Relaxed structures from a DFT study of an adlayer of Me-amd on Si-terminated CoSi2(111)

They can include metastable forms and reference structures, such as a clean host or a free molecule. Learned potentials proposed many of the starting structures, and made any amorphous part.

A slab (28 C, 48 Co, 63 H, 14 N and 96 Si atoms), relaxed in rev-vdW-DF2 with the first 72 atoms held:
249
Lattice="13.1029 0 0 -6.5515 11.3475 0 0 0 30" pbc="T T F"
Si 4.368 0 6
Si 10.919 0 6
Si 1.092 1.891 6
Si 7.643 1.891 6
Si -2.184 3.783 6
Si 4.368 3.783 6
Si 1.092 5.674 6
Si 7.643 5.674 6
Si -2.184 7.565 6
Si 4.368 7.565 6
Si -5.46 9.456 6
Si 1.092 9.456 6
Co 2.184 0 6.772
Co 8.735 0 6.772
Co -1.092 1.891 6.772
Co 5.46 1.891 6.772
Co 2.184 3.783 6.772
Co 8.735 3.783 6.772
Co -1.092 5.674 6.772
Co 5.459 5.674 6.772
Co -4.368 7.565 6.772
Co 2.184 7.565 6.772
Co -1.092 9.456 6.772
Co 5.459 9.456 6.772
Si 0 0 7.544
Si 6.551 0 7.544
Si 3.276 1.891 7.544
Si 9.827 1.891 7.544
Si 0 3.783 7.544
Si 6.551 3.783 7.544
Si -3.276 5.674 7.544
Si 3.276 5.674 7.544
Si 0 7.565 7.544
Si 6.551 7.565 7.544
Si -3.276 9.456 7.544
Si 3.276 9.456 7.544
Si 2.184 0 9.088
Si 8.735 0 9.088
Si -1.092 1.891 9.088
Si 5.46 1.891 9.088
Si 2.184 3.783 9.088
Si 8.735 3.783 9.088
Si -1.092 5.674 9.088
Si 5.459 5.674 9.088
Si -4.368 7.565 9.088
Si 2.184 7.565 9.088
Si -1.092 9.456 9.088
Si 5.459 9.456 9.088
Co 0 0 9.861
Co 6.551 0 9.861
Co 3.276 1.891 9.861
Co 9.827 1.891 9.861
Co 0 3.783 9.861
Co 6.551 3.783 9.861
Co -3.276 5.674 9.861
Co 3.276 5.674 9.861
Co 0 7.565 9.861
Co 6.551 7.565 9.861
Co -3.276 9.456 9.861
Co 3.276 9.456 9.861
Si 4.368 0 10.633
Si 10.919 0 10.633
Si 1.092 1.891 10.633
Si 7.643 1.891 10.633
Si -2.184 3.783 10.633
Si 4.368 3.783 10.633
Si 1.092 5.674 10.633
Si 7.643 5.674 10.633
Si -2.184 7.565 10.633
Si 4.368 7.565 10.633
Si -5.46 9.456 10.633
Si 1.092 9.456 10.633
Si 3.245 1.894 12.172
Si 9.885 1.858 12.154
Si 0.002 3.783 12.175
Si 6.532 3.805 12.171
Si -3.282 5.688 12.18
Si 3.267 5.677 12.167
Si 6.543 7.521 12.192
Si -0.036 7.578 12.173
Si -3.278 9.443 12.168
Si 3.299 9.458 12.183
Si -6.532 11.317 12.179
Si -0.031 11.313 12.164
Co 7.647 1.837 12.84
Co 1.081 5.692 12.902
Co 1.098 9.465 12.92
Co -2.214 11.343 12.93
Co 10.963 0.019 13.025
Co 1.045 1.883 12.987
Co -2.149 3.781 12.977
Co 4.367 3.799 12.958
Co 4.356 7.534 12.976
Co -2.23 7.564 13.029
Co 7.666 9.404 12.957
Co 7.635 5.673 13.129
Si 8.746 3.698 13.422
Si 5.465 1.884 13.589
Si 2.165 3.792 13.623
Si 5.479 9.425 13.619
Si 8.764 0.011 13.682
Si -1.089 5.696 13.701
Si 2.162 7.585 13.691
Si -1.09 9.469 13.657
Si -4.382 11.337 13.668
Si 5.401 5.686 13.849
Si -1.093 1.914 13.86
Si 8.719 7.581 13.855
Si 7.695 1.886 15.11
Si 1.091 5.721 15.164
Si 1.213 9.583 15.222
Si -2.148 11.301 15.239
Si 1.063 1.867 15.318
Si 4.296 3.76 15.268
Si -2.129 3.881 15.287
Si 4.175 7.597 15.326
Si -5.44 9.493 15.285
Si 10.954 0.096 15.373
Si 7.545 5.853 15.424
Si -2.334 7.618 15.365
Co 8.685 3.942 15.582
Co 2.228 0.027 15.943
Co 5.506 1.867 15.856
Co 2.156 3.748 15.876
Co -0.952 9.338 15.939
Co 5.417 9.461 15.85
Co 8.811 0.122 16.006
Co 1.952 7.642 16.036
Co -1.038 5.902 16.056
Si 6.562 3.754 16.25
Co 5.284 5.651 16.324
Co -1.116 2.03 16.376
Co 8.652 7.641 16.445
Si 0.051 3.99 16.522
Si 6.37 7.656 16.54
Si 0.014 11.323 16.512
Si 9.684 2.161 16.642
Si 9.823 5.598 16.7
Si 3.027 5.716 16.692
Si -3.155 9.537 16.708
Si 6.525 11.325 16.689
Si 3.454 1.91 16.851
Si 3.301 9.578 16.948
Si -0.031 7.651 17.36
H 1.356 2.127 18.01
H 6.994 2.305 18.148
H 4.295 7.452 18.105
H 1.238 9.658 18.222
N 9.038 2.765 18.283
N 5.214 5.131 18.327
N -0.997 2.089 18.429
H 7.231 4.594 18.442
H 8.01 0.94 18.466
H -1.2 4.161 18.525
N 9.786 5.005 18.467
N 2.952 5.372 18.461
H 0.88 5.535 18.549
N 8.512 7.793 18.477
H 6.881 9.319 18.512
N -3.052 9.472 18.507
H -1.842 11.164 18.549
N 6.248 11.265 18.491
H 6.762 6.676 18.616
C 7.884 1.993 18.712
N 3.319 2.121 18.717
H -2.28 6.784 18.78
N 3.772 9.354 18.766
H 9.854 0.513 18.87
C 1.895 2.037 18.955
C 9.314 3.869 19.004
C 6.318 4.509 19.039
C 4.142 7.986 19.042
C 12.45 1.032 19.144
C 4.118 5.171 19.072
C -1.034 3.319 19.198
H 6.082 3.457 19.235
C 1.746 5.567 19.221
N 0.014 8.241 19.17
C -3.829 8.615 19.174
C 0.701 9.534 19.169
C 6.733 10.129 19.231
C -2.425 10.541 19.235
C 7.549 7.062 19.27
H 0.031 10.403 19.269
H 1.65 1.064 19.399
C -2.633 5.927 19.36
H 1.533 2.844 19.598
H 3.358 7.51 19.646
H 5.061 7.941 19.642
H -0.091 3.515 19.729
H 1.754 6.536 19.728
H -5.405 10.363 19.708
H -3.193 11.17 19.704
H 7.683 2.129 19.77
H -1.733 5.481 19.785
H 8.004 6.216 19.797
C 9.703 0.105 19.873
N 5.304 1.648 19.901
C 4.045 1.96 19.884
C 3.604 10.045 19.942
H -1.819 3.306 19.962
H 1.605 4.781 19.974
H 6.509 4.993 20.007
H 7.049 7.694 20.021
H 1.449 9.545 19.965
H 6.024 9.79 20
H -1.76 10.165 20.021
H 8.638 0.144 20.133
H -3.262 6.273 20.186
C 9.114 3.807 20.513
C -0.174 7.749 20.46
H 10.21 0.731 20.612
C 4.198 5.106 20.579
C -0.552 1.065 20.654
N -0.328 6.489 20.704
C -3.755 8.645 20.684
H 8.154 4.241 20.831
H 9.15 2.77 20.865
H 4.689 4.193 20.931
H 4.795 5.962 20.935
H 6.876 0.843 21.02
H 0.455 1.364 20.977
H 9.902 4.367 21.03
H -2.714 8.461 20.987
H 12.352 0.075 21.079
H 11.852 1.781 21.099
H 3.215 5.18 21.051
N 3.801 9.429 21.083
H -4.035 9.63 21.086
C 5.921 1.367 21.182
C 3.27 2.079 21.201
H 2.487 2.842 21.182
H -4.388 7.894 21.163
H -0.292 9.777 21.346
H 2.788 1.12 21.46
C -0.093 8.736 21.619
H 5.317 0.712 21.839
H 6.159 2.28 21.771
H 3.948 2.331 22.023
H -0.625 4.92 22.038
C -0.5 6.017 22.056
H 0.916 8.697 22.064
C 3.531 10.16 22.305
H -0.804 8.446 22.406
H 2.502 10.575 22.352
H 4.215 11.016 22.483
H -1.392 6.433 22.571
H 0.37 6.235 22.706
H 3.647 9.479 23.161

A slab (48 Co and 96 Si atoms), relaxed in rev-vdW-DF2 with the first 72 atoms held:
144
Lattice="13.1029 0 0 -6.5515 11.3475 0 0 0 30" pbc="T T F"
Si 4.368 0 6
Si 10.919 0 6
Si 1.092 1.891 6
Si 7.643 1.891 6
Si -2.184 3.783 6
Si 4.368 3.783 6
Si 1.092 5.674 6
Si 7.643 5.674 6
Si -2.184 7.565 6
Si 4.368 7.565 6
Si -5.46 9.456 6
Si 1.092 9.456 6
Co 2.184 0 6.772
Co 8.735 0 6.772
Co -1.092 1.891 6.772
Co 5.46 1.891 6.772
Co 2.184 3.783 6.772
Co 8.735 3.783 6.772
Co -1.092 5.674 6.772
Co 5.459 5.674 6.772
Co -4.368 7.565 6.772
Co 2.184 7.565 6.772
Co -1.092 9.456 6.772
Co 5.459 9.456 6.772
Si 0 0 7.544
Si 6.551 0 7.544
Si 3.276 1.891 7.544
Si 9.827 1.891 7.544
Si 0 3.783 7.544
Si 6.551 3.783 7.544
Si -3.276 5.674 7.544
Si 3.276 5.674 7.544
Si 0 7.565 7.544
Si 6.551 7.565 7.544
Si -3.276 9.456 7.544
Si 3.276 9.456 7.544
Si 2.184 0 9.088
Si 8.735 0 9.088
Si -1.092 1.891 9.088
Si 5.46 1.891 9.088
Si 2.184 3.783 9.088
Si 8.735 3.783 9.088
Si -1.092 5.674 9.088
Si 5.459 5.674 9.088
Si -4.368 7.565 9.088
Si 2.184 7.565 9.088
Si -1.092 9.456 9.088
Si 5.459 9.456 9.088
Co 0 0 9.861
Co 6.551 0 9.861
Co 3.276 1.891 9.861
Co 9.827 1.891 9.861
Co 0 3.783 9.861
Co 6.551 3.783 9.861
Co -3.276 5.674 9.861
Co 3.276 5.674 9.861
Co 0 7.565 9.861
Co 6.551 7.565 9.861
Co -3.276 9.456 9.861
Co 3.276 9.456 9.861
Si 4.368 0 10.633
Si 10.919 0 10.633
Si 1.092 1.891 10.633
Si 7.643 1.891 10.633
Si -2.184 3.783 10.633
Si 4.368 3.783 10.633
Si 1.092 5.674 10.633
Si 7.643 5.674 10.633
Si -2.184 7.565 10.633
Si 4.368 7.565 10.633
Si -5.46 9.456 10.633
Si 1.092 9.456 10.633
Si 3.272 1.887 12.186
Si 9.824 1.887 12.186
Si -0.003 3.778 12.186
Si 6.548 3.778 12.186
Si 3.272 5.669 12.186
Si 9.824 5.669 12.186
Si -0.003 7.561 12.186
Si 6.548 7.56 12.186
Si -3.279 9.452 12.186
Si 3.272 9.452 12.186
Si -0.003 11.343 12.186
Si 6.548 11.343 12.186
Co 1.089 1.887 12.938
Co 7.641 1.887 12.938
Co 4.364 3.778 12.938
Co 10.916 3.778 12.938
Co 1.089 5.669 12.938
Co 7.64 5.669 12.938
Co -2.187 7.561 12.938
Co 4.364 7.561 12.938
Co 1.089 9.452 12.938
Co 7.64 9.452 12.938
Co -2.187 11.343 12.939
Co 4.364 11.343 12.938
Si 5.457 1.888 13.721
Si 12.008 1.887 13.722
Si 2.181 3.779 13.722
Si 8.733 3.779 13.722
Si -1.095 5.67 13.722
Si 5.457 5.67 13.722
Si 2.181 7.561 13.722
Si 8.732 7.561 13.722
Si -1.095 9.452 13.722
Si 5.456 9.453 13.722
Si -4.371 11.344 13.722
Si 2.181 11.343 13.723
Si 4.367 -0.001 15.255
Si 10.917 -0.001 15.256
Si 1.09 1.891 15.255
Si 7.642 1.89 15.255
Si 4.366 3.782 15.255
Si 10.918 3.782 15.256
Si 1.09 5.674 15.256
Si 7.642 5.673 15.255
Si -2.185 7.564 15.255
Si 4.366 7.564 15.255
Si 1.09 9.455 15.255
Si 7.641 9.455 15.255
Co 5.457 1.89 16.021
Co 12.008 1.888 16.023
Co 2.181 3.781 16.023
Co 8.733 3.78 16.023
Co -1.094 5.671 16.024
Co 5.457 5.672 16.023
Co 2.182 7.563 16.023
Co 8.733 7.562 16.023
Co -1.095 9.454 16.023
Co 5.457 9.454 16.023
Co -4.37 11.345 16.023
Co 2.18 11.345 16.025
Si 3.273 1.889 16.709
Si 9.824 1.888 16.71
Si -0.003 3.779 16.71
Si 6.549 3.78 16.709
Si 3.273 5.671 16.71
Si 9.824 5.671 16.709
Si -0.003 7.562 16.712
Si 6.548 7.562 16.709
Si -3.279 9.453 16.707
Si 3.273 9.453 16.71
Si -0.003 11.344 16.709
Si 6.549 11.344 16.71
